Relaxed structures from a DFT study of these cases:
- a 2-atom Ta cluster on Ru(0001), with a full layer of H in fcc hollows
- a single Ta adatom on Ru(0001), with a full layer of H in fcc hollows
- a 3-atom Ta cluster on Ru(0001), with a full layer of H in fcc hollows

They can include metastable forms and reference structures, such as a clean host or a free molecule. Learned potentials proposed many of the starting structures, and made any amorphous part.

A slab (H16Ru64Ta), relaxed in r2SCAN+rVV10 with the first 32 atoms held:
81
Lattice="10.788 0 0 -5.394 9.3427 0 0 0 25.9" pbc="T T F"
Ru -0.002 1.559 2
Ru 2.695 1.559 2
Ru 5.392 1.559 2
Ru 8.089 1.559 2
Ru -1.35 3.894 2
Ru 1.347 3.894 2
Ru 4.044 3.894 2
Ru 6.741 3.894 2
Ru -2.699 6.23 2
Ru -0.002 6.23 2
Ru 2.695 6.23 2
Ru 5.392 6.23 2
Ru -4.047 8.566 2
Ru -1.35 8.566 2
Ru 1.347 8.566 2
Ru 4.044 8.566 2
Ru 1.347 0.78 4.126
Ru 4.044 0.78 4.126
Ru 6.741 0.78 4.126
Ru 9.438 0.78 4.126
Ru -0.002 3.116 4.126
Ru 2.695 3.116 4.126
Ru 5.392 3.116 4.126
Ru 8.089 3.116 4.126
Ru -1.35 5.452 4.126
Ru 1.347 5.452 4.126
Ru 4.044 5.452 4.126
Ru 6.741 5.452 4.126
Ru -2.699 7.787 4.126
Ru -0.002 7.787 4.126
Ru 2.695 7.787 4.126
Ru 5.392 7.787 4.126
Ru -0.007 1.558 6.224
Ru 2.698 1.564 6.23
Ru 5.397 1.558 6.229
Ru 8.089 1.559 6.234
Ru -1.342 3.913 6.25
Ru 1.341 3.88 6.202
Ru 4.043 3.901 6.231
Ru 6.748 3.9 6.226
Ru -2.68 6.228 6.245
Ru -0.001 6.229 6.218
Ru 2.693 6.239 6.237
Ru 5.391 6.23 6.237
Ru -4.047 8.559 6.246
Ru -1.372 8.568 6.192
Ru 1.36 8.567 6.218
Ru 4.039 8.563 6.248
Ru 1.349 0.792 8.338
Ru 4.029 0.781 8.34
Ru 6.756 0.825 8.339
Ru 9.438 0.788 8.336
Ru 0 3.075 8.331
Ru 2.701 3.109 8.339
Ru 5.391 3.121 8.333
Ru 8.087 3.127 8.341
Ru 4.076 5.444 8.346
Ru 6.745 5.452 8.342
Ru -2.717 7.807 8.313
Ru 5.398 7.79 8.339
Ru -0.017 7.911 8.315
Ru 1.424 5.391 8.36
Ru 2.66 7.773 8.528
Ru -1.363 5.489 8.582
H -0.002 0.002 9.369
H 2.692 0.012 9.383
H 5.378 0.015 9.415
H 8.132 0.023 9.389
H 1.359 2.332 9.39
H 4.042 2.332 9.367
H 6.74 2.344 9.384
H -1.355 2.353 9.379
H 0.006 4.554 9.441
H 8.047 4.623 9.405
H 2.732 4.667 9.412
H 5.398 4.678 9.382
H -4.043 7.002 9.372
H 4.069 7.037 9.389
Ta 0.428 6.581 10.134
H -1.495 6.001 10.211
H 2.224 7.541 10.186

A slab (H16Ru64Ta), relaxed in r2SCAN+rVV10 with the first 32 atoms held:
81
Lattice="10.788 0 0 -5.394 9.3427 0 0 0 25.9" pbc="T T F"
Ru -0.002 1.559 2
Ru 2.695 1.559 2
Ru 5.392 1.559 2
Ru 8.089 1.559 2
Ru -1.35 3.894 2
Ru 1.347 3.894 2
Ru 4.044 3.894 2
Ru 6.741 3.894 2
Ru -2.699 6.23 2
Ru -0.002 6.23 2
Ru 2.695 6.23 2
Ru 5.392 6.23 2
Ru -4.047 8.566 2
Ru -1.35 8.566 2
Ru 1.347 8.566 2
Ru 4.044 8.566 2
Ru 1.347 0.78 4.126
Ru 4.044 0.78 4.126
Ru 6.741 0.78 4.126
Ru 9.438 0.78 4.126
Ru -0.002 3.116 4.126
Ru 2.695 3.116 4.126
Ru 5.392 3.116 4.126
Ru 8.089 3.116 4.126
Ru -1.35 5.452 4.126
Ru 1.347 5.452 4.126
Ru 4.044 5.452 4.126
Ru 6.741 5.452 4.126
Ru -2.699 7.787 4.126
Ru -0.002 7.787 4.126
Ru 2.695 7.787 4.126
Ru 5.392 7.787 4.126
Ru 0.003 1.558 6.23
Ru 2.696 1.559 6.236
Ru 5.387 1.558 6.223
Ru 8.092 1.564 6.231
Ru -1.351 3.9 6.232
Ru 1.355 3.9 6.227
Ru 4.053 3.912 6.249
Ru 6.735 3.879 6.2
Ru -2.701 6.239 6.237
Ru -0.003 6.23 6.238
Ru 2.714 6.228 6.245
Ru 5.393 6.229 6.218
Ru -4.034 8.567 6.22
Ru -1.354 8.563 6.247
Ru 1.347 8.559 6.247
Ru 4.023 8.568 6.193
Ru 1.364 0.826 8.339
Ru 4.045 0.785 8.336
Ru 6.745 0.793 8.336
Ru 9.423 0.781 8.338
Ru -0.001 3.121 8.331
Ru 2.692 3.128 8.34
Ru 5.397 3.077 8.333
Ru 8.095 3.107 8.338
Ru -1.316 5.445 8.346
Ru 1.353 5.452 8.34
Ru 0.003 7.791 8.339
Ru 2.679 7.807 8.312
Ru 5.378 7.912 8.315
Ru 6.82 5.39 8.359
Ru -2.731 7.777 8.531
Ru 4.036 5.49 8.587
H 2.743 0.025 9.393
H 5.392 0.002 9.37
H 8.085 0.015 9.382
H 10.772 0.009 9.416
H 1.349 2.341 9.386
H 4.044 2.348 9.375
H 6.753 2.335 9.392
H 9.436 2.334 9.366
H 2.662 4.626 9.406
H -2.662 4.667 9.412
H 0 4.681 9.383
H -1.324 7.033 9.389
H 1.349 7.004 9.369
H 5.349 4.535 9.456
Ta 5.839 6.574 10.131
H 3.897 6.027 10.199
H -3.159 7.551 10.186

A slab (H16Ru64Ta), relaxed in RPBE with the first 32 atoms held:
81
Lattice="10.788 0 0 -5.394 9.3427 0 0 0 25.9" pbc="T T F"
Ru -0.002 1.559 2
Ru 2.695 1.559 2
Ru 5.392 1.559 2
Ru 8.089 1.559 2
Ru -1.35 3.894 2
Ru 1.347 3.894 2
Ru 4.044 3.894 2
Ru 6.741 3.894 2
Ru -2.699 6.23 2
Ru -0.002 6.23 2
Ru 2.695 6.23 2
Ru 5.392 6.23 2
Ru -4.047 8.566 2
Ru -1.35 8.566 2
Ru 1.347 8.566 2
Ru 4.044 8.566 2
Ru 1.347 0.78 4.126
Ru 4.044 0.78 4.126
Ru 6.741 0.78 4.126
Ru 9.438 0.78 4.126
Ru -0.002 3.116 4.126
Ru 2.695 3.116 4.126
Ru 5.392 3.116 4.126
Ru 8.089 3.116 4.126
Ru -1.35 5.452 4.126
Ru 1.347 5.452 4.126
Ru 4.044 5.452 4.126
Ru 6.741 5.452 4.126
Ru -2.699 7.787 4.126
Ru -0.002 7.787 4.126
Ru 2.695 7.787 4.126
Ru 5.392 7.787 4.126
Ru 6.734 3.882 6.247
Ru 4.026 8.566 6.241
Ru 0.004 1.557 6.277
Ru 2.696 1.558 6.285
Ru 5.388 1.559 6.274
Ru 8.092 1.564 6.276
Ru -1.351 3.902 6.28
Ru 1.354 3.899 6.274
Ru 4.051 3.915 6.297
Ru -2.701 6.239 6.285
Ru -0.003 6.231 6.288
Ru 2.715 6.225 6.292
Ru 5.392 6.229 6.26
Ru -4.034 8.568 6.266
Ru -1.357 8.561 6.297
Ru 1.347 8.559 6.297
Ru 1.361 0.819 8.43
Ru 4.042 0.783 8.428
Ru 6.745 0.793 8.431
Ru 9.427 0.78 8.429
Ru -0.002 3.12 8.426
Ru 2.693 3.128 8.431
Ru 5.393 3.089 8.424
Ru 8.096 3.11 8.427
Ru -1.321 5.447 8.437
Ru 1.355 5.451 8.434
Ru -0.001 7.79 8.43
Ru 2.684 7.803 8.402
Ru 5.382 7.883 8.408
Ru 6.803 5.405 8.453
Ru -2.725 7.779 8.682
Ru 4.035 5.485 8.756
H 2.743 0.039 9.53
H 5.397 0.005 9.48
H 8.09 0.015 9.489
H 10.767 0.005 9.513
H 1.343 2.345 9.49
H 4.04 2.345 9.482
H 6.753 2.335 9.497
H 9.435 2.333 9.477
H 2.642 4.617 9.545
H -2.667 4.664 9.512
H 0.002 4.674 9.489
H -1.309 7.03 9.529
H 1.351 7.003 9.476
H 5.36 4.526 9.613
Ta 5.848 6.581 10.296
H 3.892 6.022 10.38
H -3.139 7.561 10.356

A slab (H16Ru64Ta), relaxed in PBEsol with the first 32 atoms held:
81
Lattice="10.788 0 0 -5.394 9.3427 0 0 0 25.9" pbc="T T F"
Ru -0.002 1.559 2
Ru 2.695 1.559 2
Ru 5.392 1.559 2
Ru 8.089 1.559 2
Ru -1.35 3.894 2
Ru 1.347 3.894 2
Ru 4.044 3.894 2
Ru 6.741 3.894 2
Ru -2.699 6.23 2
Ru -0.002 6.23 2
Ru 2.695 6.23 2
Ru 5.392 6.23 2
Ru -4.047 8.566 2
Ru -1.35 8.566 2
Ru 1.347 8.566 2
Ru 4.044 8.566 2
Ru 1.347 0.78 4.126
Ru 4.044 0.78 4.126
Ru 6.741 0.78 4.126
Ru 9.438 0.78 4.126
Ru -0.002 3.116 4.126
Ru 2.695 3.116 4.126
Ru 5.392 3.116 4.126
Ru 8.089 3.116 4.126
Ru -1.35 5.452 4.126
Ru 1.347 5.452 4.126
Ru 4.044 5.452 4.126
Ru 6.741 5.452 4.126
Ru -2.699 7.787 4.126
Ru -0.002 7.787 4.126
Ru 2.695 7.787 4.126
Ru 5.392 7.787 4.126
Ru 0.003 1.559 6.221
Ru 2.696 1.56 6.227
Ru 5.387 1.557 6.217
Ru 8.092 1.564 6.221
Ru -1.35 3.9 6.224
Ru 1.354 3.9 6.219
Ru 4.053 3.91 6.24
Ru 6.736 3.88 6.196
Ru -2.701 6.237 6.229
Ru -0.002 6.23 6.229
Ru 2.714 6.229 6.238
Ru 5.394 6.23 6.214
Ru -4.035 8.568 6.213
Ru -1.354 8.563 6.238
Ru 1.347 8.559 6.237
Ru 4.022 8.568 6.189
Ru 1.363 0.825 8.327
Ru 4.042 0.786 8.324
Ru 6.744 0.791 8.323
Ru 9.424 0.783 8.324
Ru 0 3.122 8.32
Ru 2.693 3.127 8.328
Ru 5.398 3.077 8.32
Ru 8.097 3.108 8.325
Ru -1.317 5.444 8.333
Ru 6.82 5.386 8.346
Ru 1.354 5.452 8.328
Ru 0.002 7.788 8.327
Ru 2.678 7.809 8.305
Ru 5.375 7.915 8.301
Ru 4.037 5.485 8.546
Ru -2.733 7.774 8.486
H 2.735 0.013 9.38
H 5.391 0.002 9.354
H 8.086 0.016 9.369
H 10.772 0.023 9.403
H 1.349 2.346 9.371
H 4.042 2.346 9.361
H 6.753 2.332 9.375
H 9.438 2.335 9.354
H 5.341 4.536 9.445
H 2.664 4.633 9.397
H -2.655 4.661 9.401
H 0.005 4.679 9.369
H -1.336 7.034 9.377
H 1.349 7.004 9.357
H 3.865 6.044 10.147
Ta 5.824 6.568 10.115
H -3.156 7.55 10.137

A slab (H16Ru64Ta2), relaxed in r2SCAN+rVV10 with the first 32 atoms held:
82
Lattice="10.788 0 0 -5.394 9.3427 0 0 0 25.9" pbc="T T F"
Ru -0.002 1.559 2
Ru 2.695 1.559 2
Ru 5.392 1.559 2
Ru 8.089 1.559 2
Ru -1.35 3.894 2
Ru 1.347 3.894 2
Ru 4.044 3.894 2
Ru 6.741 3.894 2
Ru -2.699 6.23 2
Ru -0.002 6.23 2
Ru 2.695 6.23 2
Ru 5.392 6.23 2
Ru -4.047 8.566 2
Ru -1.35 8.566 2
Ru 1.347 8.566 2
Ru 4.044 8.566 2
Ru 1.347 0.78 4.126
Ru 4.044 0.78 4.126
Ru 6.741 0.78 4.126
Ru 9.438 0.78 4.126
Ru -0.002 3.116 4.126
Ru 2.695 3.116 4.126
Ru 5.392 3.116 4.126
Ru 8.089 3.116 4.126
Ru -1.35 5.452 4.126
Ru 1.347 5.452 4.126
Ru 4.044 5.452 4.126
Ru 6.741 5.452 4.126
Ru -2.699 7.787 4.126
Ru -0.002 7.787 4.126
Ru 2.695 7.787 4.126
Ru 5.392 7.787 4.126
Ru 2.693 1.552 6.244
Ru 5.389 1.557 6.233
Ru 8.089 1.555 6.247
Ru -1.344 3.886 6.2
Ru 1.34 3.908 6.244
Ru 4.045 3.901 6.227
Ru 6.738 3.886 6.199
Ru -2.709 6.246 6.184
Ru -0.006 6.226 6.237
Ru 5.391 6.233 6.226
Ru -4.061 8.567 6.237
Ru -1.33 8.566 6.205
Ru 1.356 8.557 6.21
Ru 0 1.562 6.26
Ru 2.685 6.227 6.262
Ru 4.045 8.561 6.254
Ru 1.337 0.804 8.347
Ru 4.042 0.775 8.348
Ru 6.731 0.77 8.337
Ru 9.422 0.778 8.348
Ru -0.035 3.135 8.331
Ru 2.712 3.106 8.333
Ru 5.4 3.113 8.334
Ru 8.103 3.108 8.318
Ru -1.457 5.407 8.329
Ru 4.037 5.435 8.342
Ru 6.714 5.394 8.342
Ru -2.7 7.84 8.348
Ru 2.695 7.804 8.339
Ru 0.003 7.842 8.401
Ru 1.338 5.397 8.532
Ru 5.425 7.774 8.525
H 8.092 0.013 9.397
H 10.752 0.029 9.387
H 1.342 2.342 9.361
H 4.056 2.32 9.37
H 6.742 2.324 9.356
H 9.429 2.351 9.385
H 2.778 4.666 9.395
H 5.477 4.69 9.44
H 3.999 7.015 9.374
H 1.33 7.061 9.439
H -2.7 9.341 9.399
H -0.034 9.319 9.437
H 1.01 4.978 10.167
H 5.763 7.56 10.218
Ta -0.541 6.219 10.293
Ta -3.298 6.571 10.317
H -1.765 7.483 11.077
H -2.044 5.452 11.296

A slab (H16Ru64Ta2), relaxed in r2SCAN+rVV10 with the first 32 atoms held:
82
Lattice="10.788 0 0 -5.394 9.3427 0 0 0 25.9" pbc="T T F"
Ru -0.002 1.559 2
Ru 2.695 1.559 2
Ru 5.392 1.559 2
Ru 8.089 1.559 2
Ru -1.35 3.894 2
Ru 1.347 3.894 2
Ru 4.044 3.894 2
Ru 6.741 3.894 2
Ru -2.699 6.23 2
Ru -0.002 6.23 2
Ru 2.695 6.23 2
Ru 5.392 6.23 2
Ru -4.047 8.566 2
Ru -1.35 8.566 2
Ru 1.347 8.566 2
Ru 4.044 8.566 2
Ru 1.347 0.78 4.126
Ru 4.044 0.78 4.126
Ru 6.741 0.78 4.126
Ru 9.438 0.78 4.126
Ru -0.002 3.116 4.126
Ru 2.695 3.116 4.126
Ru 5.392 3.116 4.126
Ru 8.089 3.116 4.126
Ru -1.35 5.452 4.126
Ru 1.347 5.452 4.126
Ru 4.044 5.452 4.126
Ru 6.741 5.452 4.126
Ru -2.699 7.787 4.126
Ru -0.002 7.787 4.126
Ru 2.695 7.787 4.126
Ru 5.392 7.787 4.126
Ru 5.403 1.54 6.209
Ru -0.017 1.561 6.241
Ru 2.7 1.567 6.247
Ru 8.092 1.56 6.23
Ru -1.335 3.894 6.198
Ru 4.035 3.906 6.234
Ru 6.717 3.899 6.182
Ru -2.693 6.239 6.203
Ru 0 6.231 6.249
Ru 5.389 6.23 6.229
Ru -4.053 8.561 6.23
Ru -1.35 8.57 6.235
Ru 1.359 8.562 6.211
Ru 1.344 3.892 6.264
Ru 2.699 6.228 6.259
Ru 4.041 8.572 6.255
Ru 1.367 0.763 8.329
Ru 2.678 3.113 8.348
Ru 5.342 3.088 8.348
Ru 8.068 3.242 8.303
Ru -1.337 5.454 8.319
Ru 1.335 5.466 8.35
Ru 6.775 5.503 8.345
Ru -2.696 7.782 8.335
Ru 0.005 7.804 8.337
Ru 2.678 7.785 8.339
Ru 5.402 7.809 8.342
Ru 6.699 0.749 8.396
Ru 4.046 0.78 8.351
Ru -0.043 3.132 8.369
Ru 9.47 0.798 8.49
Ru 4.074 5.428 8.532
H 2.714 0.002 9.376
H 5.403 0.046 9.441
H 4.049 2.337 9.404
H 1.358 2.367 9.354
H -0.017 4.667 9.397
H 2.657 4.694 9.389
H 6.764 6.929 9.439
H -1.34 7.013 9.36
H 1.344 7 9.399
H 4.015 7.029 9.369
H 5.393 9.286 9.414
H 8.104 0.026 9.483
H -0.904 1.896 9.785
H 4.433 5.241 10.22
Ta 7.862 2.045 10.272
Ta 6.15 4.221 10.317
H 6.163 2.431 11.086
H 7.766 3.721 11.282

A slab (H16Ru64Ta2), relaxed in RPBE with the first 32 atoms held:
82
Lattice="10.788 0 0 -5.394 9.3427 0 0 0 25.9" pbc="T T F"
Ru -0.002 1.559 2
Ru 2.695 1.559 2
Ru 5.392 1.559 2
Ru 8.089 1.559 2
Ru -1.35 3.894 2
Ru 1.347 3.894 2
Ru 4.044 3.894 2
Ru 6.741 3.894 2
Ru -2.699 6.23 2
Ru -0.002 6.23 2
Ru 2.695 6.23 2
Ru 5.392 6.23 2
Ru -4.047 8.566 2
Ru -1.35 8.566 2
Ru 1.347 8.566 2
Ru 4.044 8.566 2
Ru 1.347 0.78 4.126
Ru 4.044 0.78 4.126
Ru 6.741 0.78 4.126
Ru 9.438 0.78 4.126
Ru -0.002 3.116 4.126
Ru 2.695 3.116 4.126
Ru 5.392 3.116 4.126
Ru 8.089 3.116 4.126
Ru -1.35 5.452 4.126
Ru 1.347 5.452 4.126
Ru 4.044 5.452 4.126
Ru 6.741 5.452 4.126
Ru -2.699 7.787 4.126
Ru -0.002 7.787 4.126
Ru 2.695 7.787 4.126
Ru 5.392 7.787 4.126
Ru -1.346 3.891 6.25
Ru 6.74 3.887 6.244
Ru -2.708 6.245 6.231
Ru 0 1.561 6.309
Ru 2.692 1.552 6.294
Ru 5.389 1.557 6.277
Ru 8.089 1.556 6.296
Ru 1.341 3.909 6.29
Ru 4.044 3.902 6.275
Ru -0.005 6.227 6.285
Ru 2.684 6.226 6.311
Ru 5.391 6.234 6.271
Ru -4.059 8.566 6.285
Ru -1.33 8.564 6.253
Ru 1.355 8.556 6.258
Ru 4.048 8.558 6.305
Ru 1.333 0.8 8.435
Ru 4.044 0.776 8.436
Ru 6.728 0.772 8.428
Ru 9.427 0.777 8.439
Ru -0.031 3.134 8.419
Ru 2.711 3.107 8.424
Ru 5.4 3.11 8.425
Ru 8.1 3.107 8.406
Ru -1.444 5.413 8.44
Ru 4.038 5.439 8.427
Ru 6.719 5.402 8.439
Ru -2.702 7.83 8.445
Ru 2.694 7.795 8.425
Ru 0.004 7.83 8.506
Ru 1.341 5.399 8.664
Ru 5.423 7.778 8.673
H 2.697 0.001 9.501
H 8.089 0.018 9.496
H 10.746 0.039 9.526
H 1.347 2.341 9.469
H 4.057 2.323 9.479
H 6.741 2.325 9.469
H 9.428 2.353 9.488
H 2.786 4.662 9.517
H 5.484 4.68 9.544
H 3.995 7.016 9.506
H -0.032 9.319 9.545
H 1.324 7.07 9.579
H 1.033 4.976 10.314
H 5.742 7.58 10.38
Ta -0.541 6.206 10.456
Ta -3.314 6.565 10.464
H -1.77 7.487 11.238
H -2.06 5.437 11.46

A slab (H16Ru64Ta2), relaxed in PBEsol with the first 32 atoms held:
82
Lattice="10.788 0 0 -5.394 9.3427 0 0 0 25.9" pbc="T T F"
Ru -0.002 1.559 2
Ru 2.695 1.559 2
Ru 5.392 1.559 2
Ru 8.089 1.559 2
Ru -1.35 3.894 2
Ru 1.347 3.894 2
Ru 4.044 3.894 2
Ru 6.741 3.894 2
Ru -2.699 6.23 2
Ru -0.002 6.23 2
Ru 2.695 6.23 2
Ru 5.392 6.23 2
Ru -4.047 8.566 2
Ru -1.35 8.566 2
Ru 1.347 8.566 2
Ru 4.044 8.566 2
Ru 1.347 0.78 4.126
Ru 4.044 0.78 4.126
Ru 6.741 0.78 4.126
Ru 9.438 0.78 4.126
Ru -0.002 3.116 4.126
Ru 2.695 3.116 4.126
Ru 5.392 3.116 4.126
Ru 8.089 3.116 4.126
Ru -1.35 5.452 4.126
Ru 1.347 5.452 4.126
Ru 4.044 5.452 4.126
Ru 6.741 5.452 4.126
Ru -2.699 7.787 4.126
Ru -0.002 7.787 4.126
Ru 2.695 7.787 4.126
Ru 5.392 7.787 4.126
Ru 2.693 1.553 6.233
Ru 5.39 1.557 6.224
Ru 8.089 1.555 6.236
Ru -1.344 3.884 6.195
Ru 1.339 3.906 6.238
Ru 4.045 3.901 6.22
Ru 6.739 3.886 6.195
Ru -2.71 6.247 6.181
Ru -0.007 6.227 6.233
Ru 5.391 6.231 6.223
Ru -4.058 8.568 6.231
Ru -1.329 8.566 6.199
Ru 1.357 8.557 6.207
Ru 4.044 8.561 6.246
Ru 0.001 1.564 6.251
Ru 2.688 6.23 6.251
Ru 1.339 0.805 8.335
Ru 4.042 0.776 8.334
Ru 6.73 0.771 8.326
Ru 9.426 0.78 8.334
Ru -0.035 3.134 8.325
Ru 2.711 3.106 8.321
Ru 5.401 3.113 8.321
Ru 8.1 3.105 8.304
Ru -1.46 5.403 8.313
Ru 4.034 5.435 8.333
Ru 6.715 5.391 8.331
Ru -2.693 7.846 8.335
Ru 2.698 7.802 8.331
Ru 0.005 7.842 8.38
Ru 1.343 5.404 8.481
Ru 5.425 7.773 8.476
H 6.743 2.326 9.346
H 2.695 0.01 9.391
H 8.094 0.012 9.38
H 10.76 0.027 9.371
H 1.342 2.347 9.351
H 4.055 2.323 9.355
H 9.43 2.347 9.372
H 2.768 4.658 9.382
H 5.452 4.681 9.416
H 4.009 7.011 9.364
H 1.337 7.056 9.423
H -0.031 9.333 9.419
H 1.018 4.958 10.106
H 5.754 7.566 10.165
Ta -0.534 6.21 10.276
Ta -3.285 6.577 10.298
H -1.745 7.486 11.04
H -2.035 5.472 11.282

A slab (H16Ru64Ta3), relaxed in r2SCAN+rVV10 with the first 32 atoms held:
83
Lattice="10.788 0 0 -5.394 9.3427 0 0 0 25.9" pbc="T T F"
Ru -0.002 1.559 2
Ru 2.695 1.559 2
Ru 5.392 1.559 2
Ru 8.089 1.559 2
Ru -1.35 3.894 2
Ru 1.347 3.894 2
Ru 4.044 3.894 2
Ru 6.741 3.894 2
Ru -2.699 6.23 2
Ru -0.002 6.23 2
Ru 2.695 6.23 2
Ru 5.392 6.23 2
Ru -4.047 8.566 2
Ru -1.35 8.566 2
Ru 1.347 8.566 2
Ru 4.044 8.566 2
Ru 1.347 0.78 4.126
Ru 4.044 0.78 4.126
Ru 6.741 0.78 4.126
Ru 9.438 0.78 4.126
Ru -0.002 3.116 4.126
Ru 2.695 3.116 4.126
Ru 5.392 3.116 4.126
Ru 8.089 3.116 4.126
Ru -1.35 5.452 4.126
Ru 1.347 5.452 4.126
Ru 4.044 5.452 4.126
Ru 6.741 5.452 4.126
Ru -2.699 7.787 4.126
Ru -0.002 7.787 4.126
Ru 2.695 7.787 4.126
Ru 5.392 7.787 4.126
Ru -0.01 1.568 6.2
Ru 2.691 1.572 6.195
Ru 5.394 1.569 6.213
Ru 8.09 1.569 6.22
Ru -1.348 3.895 6.249
Ru 1.347 3.901 6.22
Ru 4.054 3.881 6.237
Ru 6.735 3.893 6.233
Ru 2.694 6.221 6.238
Ru 5.391 6.218 6.239
Ru -1.349 8.547 6.223
Ru -4.034 8.55 6.201
Ru 1.343 8.556 6.236
Ru 4.042 8.56 6.227
Ru -2.693 6.233 6.254
Ru 0.009 6.233 6.268
Ru 1.29 0.743 8.304
Ru 3.988 0.744 8.318
Ru 6.784 0.758 8.339
Ru 9.448 0.788 8.329
Ru 0.024 3.094 8.342
Ru 8.113 3.137 8.344
Ru -1.358 5.438 8.346
Ru 6.764 5.446 8.346
Ru -2.721 7.798 8.344
Ru 2.719 7.802 8.329
Ru 5.404 7.803 8.334
Ru 2.634 3.097 8.383
Ru 1.356 5.42 8.374
Ru 5.416 3.086 8.487
Ru 4.024 5.455 8.466
Ru -0.005 7.87 8.512
H 0.046 0.041 9.429
H -1.325 2.352 9.378
H -2.684 4.673 9.412
H 0.007 4.67 9.385
H -4.026 7.02 9.379
H -1.332 7 9.37
H 1.286 6.98 9.358
H 4.091 7.049 9.378
H 2.678 9.334 9.393
H 6.813 2.233 9.458
H 5.43 4.769 9.481
H 2.792 5.291 9.711
H 0.039 8.422 10.138
Ta 5.203 1.107 10.38
Ta 2.477 1.368 10.358
Ta 3.92 3.67 10.448
H 3.753 0.359 11.428
H 2.519 2.902 11.546
H 5.133 2.647 11.566

A slab (H16Ru64Ta3), relaxed in RPBE with the first 32 atoms held:
83
Lattice="10.788 0 0 -5.394 9.3427 0 0 0 25.9" pbc="T T F"
Ru -0.002 1.559 2
Ru 2.695 1.559 2
Ru 5.392 1.559 2
Ru 8.089 1.559 2
Ru -1.35 3.894 2
Ru 1.347 3.894 2
Ru 4.044 3.894 2
Ru 6.741 3.894 2
Ru -2.699 6.23 2
Ru -0.002 6.23 2
Ru 2.695 6.23 2
Ru 5.392 6.23 2
Ru -4.047 8.566 2
Ru -1.35 8.566 2
Ru 1.347 8.566 2
Ru 4.044 8.566 2
Ru 1.347 0.78 4.126
Ru 4.044 0.78 4.126
Ru 6.741 0.78 4.126
Ru 9.438 0.78 4.126
Ru -0.002 3.116 4.126
Ru 2.695 3.116 4.126
Ru 5.392 3.116 4.126
Ru 8.089 3.116 4.126
Ru -1.35 5.452 4.126
Ru 1.347 5.452 4.126
Ru 4.044 5.452 4.126
Ru 6.741 5.452 4.126
Ru -2.699 7.787 4.126
Ru -0.002 7.787 4.126
Ru 2.695 7.787 4.126
Ru 5.392 7.787 4.126
Ru -0.008 1.567 6.241
Ru 2.691 1.573 6.244
Ru -4.035 8.552 6.244
Ru 5.393 1.569 6.262
Ru 8.09 1.567 6.262
Ru -1.35 3.894 6.3
Ru 1.352 3.898 6.269
Ru 4.054 3.879 6.295
Ru 6.732 3.891 6.283
Ru -2.695 6.233 6.301
Ru 0.011 6.235 6.317
Ru 2.701 6.221 6.284
Ru 5.387 6.217 6.288
Ru -1.347 8.549 6.271
Ru 1.344 8.556 6.283
Ru 4.042 8.56 6.273
Ru 3.994 0.749 8.411
Ru 1.303 0.752 8.388
Ru 6.774 0.76 8.427
Ru 9.448 0.791 8.418
Ru 0.03 3.095 8.435
Ru 8.112 3.132 8.434
Ru -1.359 5.446 8.437
Ru 1.351 5.43 8.428
Ru 6.757 5.447 8.431
Ru -2.715 7.795 8.431
Ru 2.712 7.796 8.416
Ru 5.405 7.808 8.421
Ru 2.644 3.112 8.507
Ru 5.415 3.086 8.612
Ru 4.006 5.457 8.637
Ru -0.003 7.852 8.65
H 0.047 0.048 9.527
H -1.324 2.347 9.488
H -2.682 4.668 9.51
H 0.005 4.66 9.48
H -4.037 7.024 9.484
H -1.338 6.988 9.51
H 1.32 6.982 9.495
H 4.106 7.097 9.486
H 2.675 9.339 9.491
H 6.807 2.207 9.589
H 5.465 4.719 9.605
H 3.264 5.481 10.174
H 0.025 8.373 10.304
Ta 5.192 1.053 10.533
Ta 2.459 1.36 10.512
Ta 3.945 3.643 10.638
H 3.72 0.302 11.575
H 5.165 2.59 11.749
H 2.522 2.884 11.74

A slab (H16Ru64Ta3), relaxed in PBEsol with the first 32 atoms held:
83
Lattice="10.788 0 0 -5.394 9.3427 0 0 0 25.9" pbc="T T F"
Ru -0.002 1.559 2
Ru 2.695 1.559 2
Ru 5.392 1.559 2
Ru 8.089 1.559 2
Ru -1.35 3.894 2
Ru 1.347 3.894 2
Ru 4.044 3.894 2
Ru 6.741 3.894 2
Ru -2.699 6.23 2
Ru -0.002 6.23 2
Ru 2.695 6.23 2
Ru 5.392 6.23 2
Ru -4.047 8.566 2
Ru -1.35 8.566 2
Ru 1.347 8.566 2
Ru 4.044 8.566 2
Ru 1.347 0.78 4.126
Ru 4.044 0.78 4.126
Ru 6.741 0.78 4.126
Ru 9.438 0.78 4.126
Ru -0.002 3.116 4.126
Ru 2.695 3.116 4.126
Ru 5.392 3.116 4.126
Ru 8.089 3.116 4.126
Ru -1.35 5.452 4.126
Ru 1.347 5.452 4.126
Ru 4.044 5.452 4.126
Ru 6.741 5.452 4.126
Ru -2.699 7.787 4.126
Ru -0.002 7.787 4.126
Ru 2.695 7.787 4.126
Ru 5.392 7.787 4.126
Ru -0.01 1.569 6.195
Ru 2.692 1.571 6.191
Ru 5.394 1.57 6.21
Ru 8.09 1.568 6.213
Ru -1.347 3.895 6.24
Ru 1.346 3.901 6.215
Ru 4.054 3.879 6.233
Ru 6.735 3.893 6.228
Ru -2.694 6.233 6.244
Ru 2.693 6.221 6.231
Ru 5.393 6.218 6.229
Ru -1.35 8.548 6.217
Ru -4.035 8.55 6.197
Ru 1.344 8.557 6.228
Ru 4.041 8.56 6.221
Ru 0.009 6.232 6.255
Ru 1.294 0.745 8.286
Ru 3.99 0.745 8.306
Ru 6.785 0.759 8.326
Ru 9.448 0.788 8.317
Ru 0.023 3.094 8.331
Ru 8.113 3.134 8.33
Ru -1.356 5.44 8.333
Ru 6.764 5.449 8.333
Ru -2.721 7.8 8.333
Ru 2.718 7.8 8.321
Ru 5.402 7.801 8.321
Ru 2.632 3.096 8.369
Ru 1.354 5.425 8.36
Ru 4.028 5.454 8.434
Ru 5.419 3.09 8.466
Ru -0.005 7.865 8.469
H 0.032 0.031 9.403
H 6.82 2.245 9.443
H -1.326 2.348 9.367
H -2.68 4.677 9.391
H 0.002 4.67 9.371
H -4.032 7.02 9.368
H -1.331 7.003 9.357
H 1.289 6.989 9.352
H 4.087 7.045 9.368
H 2.683 9.335 9.381
H 5.433 4.766 9.459
H 2.775 5.295 9.668
H 0.024 8.421 10.092
Ta 2.487 1.367 10.346
Ta 5.205 1.123 10.368
Ta 3.914 3.672 10.429
H 3.772 0.372 11.416
H 2.541 2.889 11.537
H 5.111 2.65 11.551
